Relaxed surfaces of LaVTa2O9 (Pna21)

Miller indices refer to the conventional cell with roughly a = 6.5 Å, b = 12.4 Å, c = 7.7 Å. A slab's termination, or an adsorbate's site, needn't be the most stable one. Unless it was free, the lattice is the bulk crystal's, which may come from another functional.

A (100) slab (8 La, 72 O, 16 Ta and 8 V atoms), relaxed in r2SCAN with the first 66 atoms held:
104
Lattice="7.7153 0 0 0 11.9987 0 0 0 29.2623" pbc="T T F"
O 3.944 4.095 9.671
O 7.689 4.099 9.671
O 1.965 11.738 9.658
O 4.094 10.173 9.843
O 7.481 10.177 9.843
La 5.778 5.878 9.875
V 3.536 11.963 10.051
V 7.394 0.036 10.165
La 1.92 6.121 10.341
O 0.237 1.825 10.373
O 3.624 1.822 10.373
O 0.086 7.904 10.546
O 3.831 7.899 10.546
O 5.823 0.261 10.559
O 1.95 3.791 11.483
O 5.809 3.446 11.557
Ta 0.039 3.398 11.691
Ta 3.876 3.392 11.69
O 4.109 5.515 11.67
O 7.493 5.52 11.673
Ta 0.018 9.391 11.799
Ta 3.897 9.398 11.798
O 0.251 11.514 11.819
O 3.636 11.519 11.816
O 1.952 9.446 11.932
O 5.808 9.79 12.006
O 3.944 1.905 12.944
O 7.689 1.9 12.944
O 1.965 6.26 12.931
La 5.778 0.122 13.148
O 4.094 7.825 13.116
O 7.481 7.821 13.116
V 3.536 6.035 13.324
V 7.394 5.964 13.438
O 0.237 4.174 13.646
O 3.624 4.178 13.646
La 1.92 11.877 13.614
O 5.823 5.738 13.832
O 0.086 10.094 13.819
O 3.831 10.099 13.819
O 1.95 2.208 14.756
O 5.809 2.553 14.83
O 4.109 0.484 14.943
O 7.493 0.48 14.946
Ta 0.039 2.601 14.964
Ta 3.876 2.607 14.963
O 0.251 6.484 15.092
O 3.636 6.479 15.089
Ta 0.018 8.607 15.072
Ta 3.897 8.6 15.071
O 1.952 8.552 15.205
O 5.808 8.208 15.279
O 3.944 4.095 16.217
O 7.689 4.099 16.217
O 1.965 11.738 16.204
La 5.778 5.878 16.421
O 4.094 10.173 16.389
O 7.481 10.177 16.389
V 3.536 11.963 16.597
V 7.394 0.036 16.711
O 0.237 1.825 16.919
O 3.624 1.822 16.919
La 1.92 6.121 16.887
O 5.823 0.261 17.105
O 0.086 7.904 17.092
O 3.831 7.899 17.092
O 7.272 6.132 5.499
O 0.206 3.79 6.944
V 7.325 5.5 6.952
O 3.667 9.566 7.008
O 0.051 9.685 7.058
La 1.947 10.948 7.319
O 5.781 5.369 7.584
O 2.121 2.455 8.013
O 5.803 2.584 8.147
O 0.342 6.673 8.21
O 4.032 0.508 8.377
O 7.645 0.575 8.364
Ta 0.026 2.588 8.412
O 3.344 6.694 8.41
Ta 3.823 8.467 8.527
Ta 7.672 8.606 8.535
Ta 3.915 2.489 8.588
O 5.776 8.142 8.628
O 1.884 8.978 8.789
O 5.742 3.022 17.973
O 1.918 3.857 18.133
Ta 3.814 3.393 18.228
Ta 7.68 3.532 18.235
Ta 0.057 9.51 18.174
O 7.202 5.306 18.35
Ta 3.883 9.411 18.35
O 3.787 11.424 18.398
O 0.175 11.49 18.385
O 4.199 5.326 18.552
O 1.945 9.415 18.616
O 5.979 9.542 18.75
O 1.922 6.63 19.178
La 5.802 1.052 19.443
O 3.908 2.314 19.704
O 7.524 2.433 19.754
V 3.467 6.499 19.81
O 4.063 8.209 19.818
O 3.413 5.867 21.263

A (100) slab (8 La, 72 O, 16 Ta and 8 V atoms), relaxed in r2SCAN with the first 33 atoms held:
104
Lattice="7.7153 0 0 0 11.9987 0 0 0 29.2623" pbc="T T F"
O 7.272 6.132 5.499
O 0.206 3.79 6.944
V 7.325 5.5 6.952
O 3.667 9.566 7.008
O 0.051 9.685 7.058
La 1.947 10.948 7.319
O 5.781 5.369 7.584
O 2.121 2.455 8.013
O 5.803 2.584 8.147
O 0.342 6.673 8.21
O 4.032 0.508 8.377
O 7.645 0.575 8.364
Ta 0.026 2.588 8.412
O 3.344 6.694 8.41
Ta 3.823 8.467 8.527
Ta 7.672 8.606 8.535
Ta 3.915 2.489 8.588
O 5.776 8.142 8.628
O 1.884 8.978 8.789
O 3.944 4.095 9.671
O 7.689 4.099 9.671
O 1.965 11.738 9.658
O 4.094 10.173 9.843
O 7.481 10.177 9.843
La 5.778 5.878 9.875
V 3.536 11.963 10.051
V 7.394 0.036 10.165
La 1.92 6.121 10.341
O 0.237 1.825 10.373
O 3.624 1.822 10.373
O 0.086 7.904 10.546
O 3.831 7.899 10.546
O 5.823 0.261 10.559
O 1.95 3.78 11.48
O 5.799 3.418 11.557
Ta 0.032 3.395 11.677
O 4.09 5.513 11.698
O 7.478 5.511 11.679
Ta 3.869 3.439 11.75
Ta 0.021 9.397 11.776
Ta 3.898 9.411 11.768
O 0.245 11.529 11.812
O 3.628 11.542 11.829
O 1.951 9.446 11.937
O 5.807 9.789 12.02
O 7.681 1.903 12.931
O 3.908 1.917 12.965
O 1.953 6.268 12.955
O 4.09 7.826 13.128
O 7.474 7.81 13.11
La 5.767 0.142 13.171
V 3.521 6.073 13.371
V 7.382 5.948 13.454
O 0.243 4.17 13.623
O 3.629 4.186 13.667
La 1.942 11.859 13.656
O 0.103 10.074 13.788
O 3.823 10.091 13.824
O 5.821 5.74 13.867
O 1.944 2.235 14.776
O 5.793 2.471 14.794
O 7.554 0.483 14.926
Ta 0.028 2.621 14.92
O 4.055 0.472 14.992
Ta 3.869 2.613 14.993
Ta 0.017 8.576 15.008
O 0.257 6.5 15.101
O 3.601 6.509 15.128
Ta 3.895 8.611 15.079
O 5.815 8.234 15.284
O 1.949 8.593 15.285
O 7.568 4.109 16.136
O 3.988 4.123 16.211
O 7.515 10.222 16.303
O 1.99 11.698 16.349
O 4.135 10.153 16.399
La 5.78 5.94 16.553
V 7.455 0.18 16.724
V 3.569 11.945 16.697
O 0.291 1.854 16.925
O 5.844 0.365 16.999
O 3.549 1.806 16.967
La 1.836 6.197 17.044
O 0.028 7.913 17.123
O 3.906 7.873 17.17
O 5.738 3.042 17.965
O 1.903 3.887 18.083
Ta 0.06 9.576 18.084
Ta 3.801 3.407 18.215
Ta 7.672 3.535 18.201
O 7.271 5.34 18.34
Ta 3.924 9.391 18.377
O 0.132 11.558 18.389
O 1.961 9.432 18.545
O 3.877 11.426 18.46
O 4.192 5.331 18.608
O 6 9.562 18.728
O 1.935 6.627 19.338
La 5.788 1.046 19.411
O 3.904 2.338 19.696
O 7.538 2.451 19.712
V 3.508 6.509 19.898
O 4.082 8.23 19.875
O 3.526 5.884 21.353

A (100) slab with H added as an adsorbate (1 H, 8 La, 72 O, 16 Ta and 8 V atoms, net moment 1 μB), relaxed in r2SCAN with the first 33 atoms held:
105
Lattice="7.7153 0 0 0 11.9987 0 0 0 29.2623" pbc="T T F"
O 7.272 6.132 5.499
O 0.206 3.79 6.944
V 7.325 5.5 6.952
O 3.667 9.566 7.008
O 0.051 9.685 7.058
La 1.947 10.948 7.319
O 5.781 5.369 7.584
O 2.121 2.455 8.013
O 5.803 2.584 8.147
O 0.342 6.673 8.21
O 4.032 0.508 8.377
O 7.645 0.575 8.364
Ta 0.026 2.588 8.412
O 3.344 6.694 8.41
Ta 3.823 8.467 8.527
Ta 7.672 8.606 8.535
Ta 3.915 2.489 8.588
O 5.776 8.142 8.628
O 1.884 8.978 8.789
O 3.944 4.095 9.671
O 7.689 4.099 9.671
O 1.965 11.738 9.658
O 4.094 10.173 9.843
O 7.481 10.177 9.843
La 5.778 5.878 9.875
V 3.536 11.963 10.051
V 7.394 0.036 10.165
La 1.92 6.121 10.341
O 0.237 1.825 10.373
O 3.624 1.822 10.373
O 0.086 7.904 10.546
O 3.831 7.899 10.546
O 5.823 0.261 10.559
O 5.8 3.454 11.537
O 1.947 3.774 11.486
Ta 0.027 3.387 11.678
Ta 3.871 3.441 11.743
O 4.091 5.523 11.672
O 7.486 5.511 11.668
Ta 0.024 9.402 11.774
Ta 3.898 9.408 11.772
O 0.253 11.529 11.812
O 3.62 11.537 11.836
O 1.955 9.435 11.96
O 5.81 9.791 12.014
O 7.62 1.914 12.949
O 1.964 6.287 12.936
O 3.961 1.942 12.963
O 4.118 7.825 13.118
O 7.458 7.806 13.103
La 5.749 0.106 13.183
V 3.537 6.075 13.327
V 7.366 5.943 13.425
O 0.24 4.175 13.629
O 3.618 4.202 13.652
La 1.955 11.835 13.703
O 0.09 10.069 13.793
O 3.856 10.086 13.85
O 5.811 5.725 13.852
O 1.932 2.243 14.755
O 7.534 0.494 14.935
Ta 0.03 2.631 14.933
O 5.798 2.599 14.888
O 4.056 0.539 14.956
Ta 3.864 2.62 14.994
Ta 0.028 8.559 15
O 0.259 6.476 15.07
O 3.636 6.495 15.098
Ta 3.915 8.585 15.093
O 1.961 8.559 15.235
O 5.831 8.176 15.313
O 7.707 4.14 16.19
O 3.864 4.182 16.238
O 7.505 10.18 16.304
O 1.969 11.687 16.352
O 4.15 10.056 16.456
La 5.794 5.919 16.57
V 7.461 0.156 16.729
V 3.575 11.905 16.691
La 1.902 6.037 16.795
O 0.272 1.84 16.948
O 3.556 1.847 16.947
O 5.835 0.339 16.985
O 0.108 7.85 17.092
O 3.871 7.775 17.169
O 5.732 3.121 17.946
Ta 0.079 9.5 18.072
Ta 3.778 3.337 18.209
Ta 7.661 3.499 18.249
O 1.898 3.88 18.209
Ta 3.931 9.347 18.372
O 0.082 11.492 18.399
O 7.293 5.319 18.483
O 1.971 9.381 18.577
O 3.997 11.282 18.583
O 4.154 5.331 18.661
O 6.04 9.345 18.749
O 1.742 6.585 19.281
La 5.75 0.929 19.389
H 0.914 6.079 19.45
O 3.922 2.273 19.695
O 7.506 2.382 19.722
V 3.43 6.433 19.888
O 4.016 8.074 19.902
O 3.474 5.79 21.325

A (100) slab with H added as an adsorbate (1 H, 8 La, 72 O, 16 Ta and 8 V atoms, net moment 1 μB), relaxed in r2SCAN with the first 33 atoms held:
105
Lattice="7.7153 0 0 0 11.9987 0 0 0 29.2623" pbc="T T F"
O 7.272 6.132 5.499
O 0.206 3.79 6.944
V 7.325 5.5 6.952
O 3.667 9.566 7.008
O 0.051 9.685 7.058
La 1.947 10.948 7.319
O 5.781 5.369 7.584
O 2.121 2.455 8.013
O 5.803 2.584 8.147
O 0.342 6.673 8.21
O 4.032 0.508 8.377
O 7.645 0.575 8.364
Ta 0.026 2.588 8.412
O 3.344 6.694 8.41
Ta 3.823 8.467 8.527
Ta 7.672 8.606 8.535
Ta 3.915 2.489 8.588
O 5.776 8.142 8.628
O 1.884 8.978 8.789
O 3.944 4.095 9.671
O 7.689 4.099 9.671
O 1.965 11.738 9.658
O 4.094 10.173 9.843
O 7.481 10.177 9.843
La 5.778 5.878 9.875
V 3.536 11.963 10.051
V 7.394 0.036 10.165
La 1.92 6.121 10.341
O 0.237 1.825 10.373
O 3.624 1.822 10.373
O 0.086 7.904 10.546
O 3.831 7.899 10.546
O 5.823 0.261 10.559
O 5.8 3.455 11.535
O 1.946 3.774 11.482
Ta 0.026 3.388 11.677
Ta 3.87 3.445 11.741
O 4.089 5.523 11.678
O 7.485 5.513 11.673
Ta 0.023 9.402 11.775
Ta 3.9 9.407 11.772
O 0.252 11.528 11.811
O 3.621 11.537 11.836
O 1.955 9.44 11.97
O 5.809 9.785 12.005
O 7.619 1.911 12.943
O 1.953 6.287 12.928
O 3.963 1.943 12.961
O 4.111 7.823 13.12
O 7.464 7.809 13.107
La 5.749 0.105 13.181
V 3.52 6.073 13.339
V 7.382 5.949 13.432
O 0.249 4.173 13.624
O 3.612 4.202 13.654
La 1.96 11.821 13.701
O 0.071 10.075 13.793
O 3.873 10.088 13.847
O 5.825 5.729 13.861
O 1.935 2.23 14.75
O 7.538 0.49 14.934
Ta 0.039 2.63 14.922
O 5.8 2.587 14.879
O 4.06 0.537 14.955
Ta 3.87 2.618 14.988
Ta 0.029 8.566 15.007
O 0.277 6.485 15.08
O 3.601 6.499 15.101
Ta 3.913 8.581 15.087
O 1.962 8.598 15.224
O 5.832 8.179 15.313
O 7.709 4.127 16.166
O 3.89 4.172 16.233
O 7.508 10.189 16.311
O 1.97 11.681 16.347
La 5.781 5.908 16.527
O 4.156 10.061 16.456
V 7.465 0.165 16.718
V 3.576 11.903 16.687
O 3.543 1.843 16.947
La 1.855 6.095 16.912
O 5.84 0.338 16.982
O 0.273 1.842 16.959
O 0.126 7.88 17.096
O 3.865 7.789 17.159
O 5.729 3.092 17.945
Ta 0.085 9.528 18.088
Ta 3.774 3.331 18.19
Ta 7.66 3.537 18.226
O 1.902 3.9 18.199
O 7.256 5.342 18.362
Ta 3.942 9.361 18.359
O 0.099 11.506 18.402
O 1.987 9.362 18.608
O 3.992 11.287 18.577
O 4.188 5.334 18.666
O 6.043 9.377 18.747
La 5.78 0.974 19.366
O 1.951 6.554 19.401
O 3.915 2.289 19.698
O 7.501 2.442 19.732
V 3.489 6.427 19.884
O 4.11 8.03 19.876
O 3.567 5.708 21.496
H 2.8 5.221 21.817

A (100) slab with H added as an adsorbate (1 H, 8 La, 72 O, 16 Ta and 8 V atoms, net moment 1 μB), relaxed in r2SCAN with the first 33 atoms held:
105
Lattice="7.7153 0 0 0 11.9987 0 0 0 29.2623" pbc="T T F"
O 7.272 6.132 5.499
O 0.206 3.79 6.944
V 7.325 5.5 6.952
O 3.667 9.566 7.008
O 0.051 9.685 7.058
La 1.947 10.948 7.319
O 5.781 5.369 7.584
O 2.121 2.455 8.013
O 5.803 2.584 8.147
O 0.342 6.673 8.21
O 4.032 0.508 8.377
O 7.645 0.575 8.364
Ta 0.026 2.588 8.412
O 3.344 6.694 8.41
Ta 3.823 8.467 8.527
Ta 7.672 8.606 8.535
Ta 3.915 2.489 8.588
O 5.776 8.142 8.628
O 1.884 8.978 8.789
O 3.944 4.095 9.671
O 7.689 4.099 9.671
O 1.965 11.738 9.658
O 4.094 10.173 9.843
O 7.481 10.177 9.843
La 5.778 5.878 9.875
V 3.536 11.963 10.051
V 7.394 0.036 10.165
La 1.92 6.121 10.341
O 0.237 1.825 10.373
O 3.624 1.822 10.373
O 0.086 7.904 10.546
O 3.831 7.899 10.546
O 5.823 0.261 10.559
O 1.948 3.788 11.48
O 5.802 3.405 11.565
Ta 0.032 3.397 11.672
O 4.093 5.516 11.694
O 7.476 5.507 11.681
Ta 3.866 3.447 11.751
Ta 0.024 9.399 11.775
Ta 3.897 9.404 11.773
O 0.243 11.524 11.81
O 3.63 11.534 11.832
O 1.953 9.436 11.924
O 5.807 9.789 12.039
O 0.002 1.894 12.925
O 3.892 1.931 12.952
O 1.95 6.265 12.954
O 4.087 7.824 13.129
O 7.474 7.803 13.11
La 5.742 0.151 13.161
V 3.518 6.07 13.367
V 7.38 5.945 13.457
O 0.233 4.164 13.63
O 3.635 4.198 13.675
La 1.96 11.873 13.661
O 0.141 10.057 13.791
O 3.795 10.083 13.844
O 5.818 5.745 13.867
O 1.951 2.28 14.793
O 5.812 2.476 14.756
O 4.044 0.52 14.94
O 7.55 0.473 14.9
Ta 0.042 2.588 14.885
Ta 3.898 2.601 15
Ta 0.02 8.567 15.003
O 0.254 6.484 15.108
O 3.602 6.506 15.131
Ta 3.891 8.611 15.098
O 5.816 8.229 15.273
O 1.944 8.553 15.339
O 7.523 4.087 16.162
O 4.109 4.119 16.259
O 7.495 10.201 16.303
O 1.948 11.695 16.333
La 5.739 6.006 16.533
O 4.142 10.071 16.455
V 7.477 0.155 16.699
V 3.555 11.898 16.67
O 0.279 1.835 16.892
O 3.605 1.845 16.941
O 5.844 0.32 16.966
La 1.864 6.281 17.059
O 0.007 7.893 17.128
O 3.929 7.796 17.201
Ta 7.645 3.576 18.094
O 1.89 3.867 18.107
Ta 0.061 9.557 18.087
O 5.795 2.961 18.185
Ta 3.778 3.374 18.208
O 7.256 5.338 18.343
Ta 3.924 9.352 18.417
O 0.118 11.549 18.391
O 4.212 5.284 18.645
O 1.957 9.369 18.558
O 3.949 11.319 18.595
O 6.041 9.505 18.786
La 5.631 0.842 19.323
O 1.949 6.573 19.37
O 3.812 2.241 19.662
O 0.03 2.318 19.706
V 3.526 6.455 19.928
O 4.101 8.171 19.912
H 0.907 2.049 20.005
O 3.547 5.818 21.382

A (100) slab with H added as an adsorbate (1 H, 8 La, 72 O, 16 Ta and 8 V atoms, net moment 1 μB), relaxed in r2SCAN with the first 33 atoms held:
105
Lattice="7.7153 0 0 0 11.9987 0 0 0 29.2623" pbc="T T F"
O 7.272 6.132 5.499
O 0.206 3.79 6.944
V 7.325 5.5 6.952
O 3.667 9.566 7.008
O 0.051 9.685 7.058
La 1.947 10.948 7.319
O 5.781 5.369 7.584
O 2.121 2.455 8.013
O 5.803 2.584 8.147
O 0.342 6.673 8.21
O 4.032 0.508 8.377
O 7.645 0.575 8.364
Ta 0.026 2.588 8.412
O 3.344 6.694 8.41
Ta 3.823 8.467 8.527
Ta 7.672 8.606 8.535
Ta 3.915 2.489 8.588
O 5.776 8.142 8.628
O 1.884 8.978 8.789
O 3.944 4.095 9.671
O 7.689 4.099 9.671
O 1.965 11.738 9.658
O 4.094 10.173 9.843
O 7.481 10.177 9.843
La 5.778 5.878 9.875
V 3.536 11.963 10.051
V 7.394 0.036 10.165
La 1.92 6.121 10.341
O 0.237 1.825 10.373
O 3.624 1.822 10.373
O 0.086 7.904 10.546
O 3.831 7.899 10.546
O 5.823 0.261 10.559
O 5.804 3.482 11.515
O 1.948 3.762 11.488
Ta 0.026 3.394 11.678
Ta 3.878 3.45 11.741
O 4.082 5.529 11.671
O 7.497 5.513 11.67
Ta 0.023 9.398 11.774
Ta 3.893 9.404 11.774
O 0.249 11.528 11.815
O 3.617 11.538 11.837
O 1.95 9.435 11.944
O 5.806 9.785 12.019
O 1.958 6.286 12.946
O 7.575 1.928 12.955
O 4.025 1.953 12.961
O 4.102 7.827 13.118
O 7.468 7.801 13.101
La 5.748 0.086 13.171
V 3.531 6.078 13.336
V 7.379 5.947 13.435
O 0.256 4.181 13.631
O 3.617 4.204 13.645
La 1.952 11.818 13.702
O 0.102 10.057 13.795
O 3.824 10.082 13.847
O 5.819 5.717 13.851
O 1.939 2.194 14.712
O 7.494 0.496 14.942
Ta 0.047 2.645 14.93
O 4.097 0.542 14.951
Ta 3.862 2.616 14.984
O 5.811 2.714 14.961
Ta 0.017 8.542 15.003
O 0.25 6.472 15.084
O 3.65 6.49 15.106
Ta 3.913 8.588 15.107
O 5.823 8.196 15.27
O 1.946 8.543 15.292
O 0.183 4.145 16.212
O 3.699 4.166 16.228
O 7.48 10.179 16.306
O 1.971 11.699 16.311
O 4.16 10.068 16.449
La 5.752 5.799 16.542
V 7.451 0.134 16.726
V 3.575 11.903 16.676
O 0.277 1.839 16.911
O 3.629 1.848 16.927
La 1.931 5.979 16.858
O 5.839 0.322 17.065
O 7.703 7.834 17.136
O 3.914 7.786 17.163
O 5.787 3.553 17.728
Ta 0.048 9.48 18.067
Ta 3.863 3.315 18.213
Ta 7.691 3.364 18.229
O 1.916 3.703 18.377
Ta 3.861 9.312 18.383
O 0.157 11.512 18.377
O 4.089 5.329 18.602
O 7.394 5.316 18.592
O 1.93 9.371 18.552
O 3.897 11.278 18.587
O 6.049 9.568 18.854
H 0.332 5.847 19.111
O 1.798 6.613 19.21
La 5.765 0.39 19.511
O 4.278 2.174 19.58
O 7.303 2.18 19.559
V 3.362 6.453 19.846
O 4.041 8.131 19.88
O 3.317 5.796 21.289

A (100) slab (8 La, 72 O, 16 Ta and 8 V atoms), relaxed in r2SCAN with the first 33 atoms held:
104
Lattice="7.7153 0 0 0 11.9987 0 0 0 29.2623" pbc="T T F"
O 7.272 6.132 5.499
O 0.206 3.79 6.944
V 7.325 5.5 6.952
O 3.667 9.566 7.008
O 0.051 9.685 7.058
La 1.947 10.948 7.319
O 5.781 5.369 7.584
O 2.121 2.455 8.013
O 5.803 2.584 8.147
O 0.342 6.673 8.21
O 4.032 0.508 8.377
O 7.645 0.575 8.364
Ta 0.026 2.588 8.412
O 3.344 6.694 8.41
Ta 3.823 8.467 8.527
Ta 7.672 8.606 8.535
Ta 3.915 2.489 8.588
O 5.776 8.142 8.628
O 1.884 8.978 8.789
O 3.944 4.095 9.671
O 7.689 4.099 9.671
O 1.965 11.738 9.658
O 4.094 10.173 9.843
O 7.481 10.177 9.843
La 5.778 5.878 9.875
V 3.536 11.963 10.051
V 7.394 0.036 10.165
La 1.92 6.121 10.341
O 0.237 1.825 10.373
O 3.624 1.822 10.373
O 0.086 7.904 10.546
O 3.831 7.899 10.546
O 5.823 0.261 10.559
O 5.799 3.471 11.517
O 1.95 3.764 11.486
Ta 0.025 3.4 11.674
Ta 3.878 3.444 11.747
O 4.081 5.522 11.693
O 7.488 5.519 11.678
Ta 0.019 9.393 11.776
Ta 3.895 9.407 11.768
O 0.249 11.528 11.814
O 3.618 11.542 11.833
O 1.95 9.448 11.961
O 5.806 9.781 11.998
O 7.581 1.92 12.935
O 4.008 1.937 12.972
O 1.95 6.281 12.951
O 4.094 7.829 13.127
O 7.472 7.81 13.11
La 5.767 0.085 13.163
V 3.515 6.076 13.368
V 7.389 5.952 13.456
O 0.254 4.174 13.617
O 3.618 4.193 13.657
La 1.939 11.788 13.677
O 0.062 10.076 13.788
O 3.861 10.095 13.822
O 5.83 5.726 13.877
O 1.945 2.15 14.703
O 7.51 0.492 14.935
Ta 0.045 2.627 14.909
O 5.795 2.639 14.932
O 4.099 0.481 14.997
Ta 3.848 2.626 14.987
Ta 0.016 8.567 15.017
O 0.266 6.505 15.1
O 3.607 6.513 15.121
Ta 3.908 8.597 15.082
O 5.821 8.238 15.286
O 1.954 8.641 15.251
O 0.149 4.123 16.141
O 3.679 4.136 16.206
O 7.512 10.234 16.313
O 2.006 11.706 16.322
O 4.16 10.169 16.399
La 5.776 5.788 16.579
V 7.453 0.189 16.731
V 3.589 11.937 16.678
O 0.293 1.862 16.907
O 3.586 1.8 16.96
La 1.837 6.034 17.032
O 5.848 0.384 17.07
O 0.038 7.924 17.128
O 3.9 7.891 17.159
O 5.732 3.461 17.669
Ta 0.066 9.56 18.08
Ta 3.85 3.363 18.212
Ta 7.668 3.501 18.192
O 1.914 3.747 18.312
O 7.395 5.352 18.307
Ta 3.898 9.38 18.373
O 0.176 11.576 18.385
O 3.857 11.422 18.47
O 4.112 5.353 18.59
O 1.958 9.459 18.561
O 6.02 9.671 18.788
O 1.901 6.692 19.311
La 5.817 0.61 19.509
O 4.205 2.246 19.617
O 7.262 2.344 19.6
V 3.458 6.52 19.878
O 4.098 8.236 19.864
O 3.45 5.884 21.332
